Relaxed crystal structures

AlCrTaO6 (P42nm), relaxed in r2SCAN+U:
{"group": "P4_2nm", "cell": {"a": 4.515, "c": 8.839}, "sites": [["Ta", "2a", 0, 0, 0], ["Al", "2a", 0, 0, 0.3382], ["Cr", "2a", 0, 0, 0.6692], ["O", "4c", 0.3096, 0.3096, 1.0031], ["O", "4c", 0.2971, 0.2971, 0.3353], ["O", "4c", 0.2981, 0.2981, 0.675]]}

MnCrGeO6 (Pna21), relaxed in r2SCAN+U:
{"group": "Pna2_1", "cell": {"a": 4.849, "b": 5.313, "c": 12.899}, "sites": [["Cr", "4a", 0.2512, 0.8939, 0], ["Mn", "4a", 0.2447, 0.895, 0.3336], ["Ge", "4a", 0.2524, 0.9002, 0.6676], ["O", "4a", 0.4181, 0.1323, 0.0912], ["O", "4a", 0.0835, 0.1367, 0.9115], ["O", "4a", 0.4117, 0.1374, 0.4223], ["O", "4a", 0.0723, 0.1355, 0.2455], ["O", "4a", 0.4238, 0.135, 0.7555], ["O", "4a", 0.0879, 0.1341, 0.5796]]}

AlCrSbO6 (C2/m), relaxed in r2SCAN+U:
{"group": "C2/m", "cell": {"a": 19.208, "b": 6.368, "c": 5.903, "beta": 89.78}, "sites": [["Cr", "2a", 0, 0, 0], ["Cr", "2c", 0, 0, 0.5], ["Cr", "4i", 0.499, 0, 0.2485], ["Al", "4i", 0.3344, 0, -0.0016], ["Sb", "4i", 0.3345, 0, 0.5037], ["Al", "4i", 0.8325, 0, 0.2447], ["Sb", "4i", 0.834, 0, 0.7621], ["O", "4g", 0, 0.3059, 0], ["O", "4h", 0, 0.3048, 0.5], ["O", "8j", 0.3346, 0.3001, 0.0106], ["O", "8j", 0.3334, 0.3107, 0.4936], ["O", "4i", 0.6005, 0, 0.2425], ["O", "4i", 0.6015, 0, 0.7552], ["O", "4i", 0.9369, 0, 0.2494], ["O", "4i", 0.7317, 0, 0.244], ["O", "4i", 0.9364, 0, 0.7491], ["O", "4i", 0.7308, 0, 0.7565]]}

AlCrSbO6 (P312), relaxed in r2SCAN+U:
{"group": "P312", "cell": {"a": 4.835, "c": 4.309}, "sites": [["Sb", "1a", 0, 0, 0], ["Al", "1d", "1/3", "2/3", 0.5], ["Cr", "1f", "2/3", "1/3", 0.5], ["O", "6l", 0.341, -0.0028, 0.2614]]}
